Relaxed structures: KSnFI2

In KSnFI2, one I atom in 12 (5-fold site) was replaced by Br or Te. All runs used one cell of 30 atoms, in which the atoms and the lattice relaxed.

KSnFI2 (P21/m), relaxed in r2SCAN+D3(BJ):
{"group": "P2_1/m", "cell": {"a": 8.265, "b": 4.487, "c": 9.17, "beta": 110.86}, "sites": [["F", "2e", 0.1877, 0.75, 0.5968], ["I", "2e", 0.117, 0.25, 0.8662], ["I", "2e", 0.4337, 0.75, 0.2873], ["K", "2e", 0.1566, 0.25, 0.4224], ["Sn", "2e", 0.3634, 0.75, 0.8253]]}

Br substituting for I (5-fold site) in KSnFI2 (P21/m), 1 in 12, relaxed in r2SCAN+D3(BJ):
30
Lattice="8.2275 -4.473 -0.0001 -4.996 0.0012 -8.5428 8.2245 8.9406 -0.0003" pbc="T T T"
I 1.841 -3.348 -7.412
I 1.852 1.119 -7.438
I 1.851 5.583 -7.406
Sn -0.323 -1.108 -7.054
Sn -0.319 3.352 -7.059
Sn 7.905 3.341 -7.047
I -2.362 1.122 -6.075
I 5.862 1.106 -6.072
I 5.871 5.593 -6.088
F 0.39 -1.098 -5.102
F 0.377 3.346 -5.094
F 8.611 3.338 -5.089
K 3.188 -1.108 -4.944
K 3.148 3.348 -4.929
K 11.374 3.345 -4.921
K 0.032 1.138 -3.572
K 8.251 1.083 -3.554
K 8.318 5.593 -3.615
F 2.86 1.099 -3.454
F 11.106 5.614 -3.458
F 11.061 1.107 -3.434
Br 5.406 -1.103 -2.506
I 5.605 3.349 -2.461
I 13.831 3.348 -2.453
Sn 3.598 1.059 -1.514
Sn 11.774 1.111 -1.48
Sn 11.834 5.647 -1.512
I 9.627 -1.15 -1.131
I 9.659 3.385 -1.138
I 9.611 7.821 -1.135

Br substituting for I (5-fold site) in KSnFI2 (P21/m), 1 in 12, relaxed in rVV10:
30
Lattice="8.2584 -4.5407 0.0608 -5.078 0.0012 -8.516 8.256 9.0772 0.0603" pbc="T T T"
I 1.852 1.134 -7.454
I 1.836 -3.399 -7.421
I 1.851 5.669 -7.409
Sn -0.342 -1.122 -7.002
Sn -0.337 3.401 -7.008
Sn 7.917 3.392 -6.931
I -2.436 1.14 -6.043
I 5.816 1.122 -5.986
I 5.829 5.68 -5.997
F 0.404 -1.11 -5
F 0.389 3.395 -4.991
K 3.158 -1.124 -4.897
K 3.118 3.401 -4.888
F 8.651 3.386 -4.92
K 11.375 3.393 -4.816
F 2.793 1.121 -3.471
K 0.009 1.161 -3.524
K 8.332 5.681 -3.511
K 8.252 1.092 -3.447
F 11.015 1.123 -3.387
F 11.077 5.697 -3.414
Br 5.451 -1.121 -2.448
I 5.625 3.409 -2.402
I 13.882 3.392 -2.33
Sn 3.57 1.081 -1.482
Sn 11.763 1.128 -1.382
Sn 11.843 5.732 -1.419
I 9.609 -1.177 -0.976
I 9.642 3.447 -0.984
I 9.598 7.941 -0.984

Te substituting for I (5-fold site) in KSnFI2 (P21/m), 1 in 12, spin-polarized, relaxed in r2SCAN+D3(BJ):
30
Lattice="8.3026 -4.483 0.0069 -5.057 -0.0138 -8.5643 8.2755 8.9168 0.0461" pbc="T T T"
I 1.83 1.155 -7.426
I 10.113 5.534 -7.398
I 1.823 5.557 -7.379
Sn -0.327 -1.107 -7.062
Sn -0.371 3.322 -7.027
Sn 7.962 3.301 -7.021
I -2.379 1.088 -6.062
I 5.918 5.57 -6.063
I 5.899 1.075 -5.974
F 0.395 -1.118 -5.105
F 0.349 3.332 -5.07
F 8.678 3.317 -5.062
K 3.15 -1.106 -5.038
K 3.145 3.327 -4.884
K 11.477 3.283 -4.942
K 0.095 1.106 -3.555
K 8.397 1.116 -3.559
K 8.334 5.547 -3.588
F 11.08 5.535 -3.544
F 2.831 1.085 -3.436
F 11.161 1.092 -3.39
Te 5.516 -1.202 -2.43
I 5.621 3.3 -2.41
I 13.882 3.408 -2.377
Sn 11.927 5.678 -1.673
Sn 3.679 0.942 -1.523
Sn 11.805 1.018 -1.408
I 9.64 -1.044 -1.09
I 9.792 3.426 -1.061
I 9.669 7.681 -1.065

Te substituting for I (5-fold site) in KSnFI2 (P21/m), 1 in 12, spin-polarized, relaxed in rVV10:
30
Lattice="8.4182 -4.5431 0.1602 -5.2767 0.0027 -8.4026 8.4282 9.1044 0.1499" pbc="T T T"
I 1.746 -3.401 -7.301
I 1.777 1.128 -7.308
I 1.796 5.701 -7.277
Sn -0.422 -1.123 -6.877
Sn -0.376 3.418 -6.886
Sn 8.011 3.418 -6.703
I -2.486 1.167 -5.874
I 5.931 5.721 -5.767
I 5.91 1.113 -5.737
F 0.336 -1.132 -4.877
K 3.065 -1.137 -4.871
F 0.373 3.413 -4.874
K 3.124 3.423 -4.792
F 8.774 3.428 -4.701
K 11.535 3.421 -4.622
K 0.061 1.141 -3.41
F 2.791 1.136 -3.421
K 8.456 1.147 -3.261
F 11.188 5.704 -3.267
F 11.201 1.147 -3.209
K 8.452 5.697 -3.247
Te 5.585 -1.145 -2.381
I 5.657 3.391 -2.291
I 14.069 3.448 -2.108
Sn 3.684 1.001 -1.477
Sn 12.079 5.832 -1.316
Sn 11.881 1.144 -1.174
I 9.792 -1.138 -0.794
I 9.781 3.402 -0.779
I 9.774 7.994 -0.785
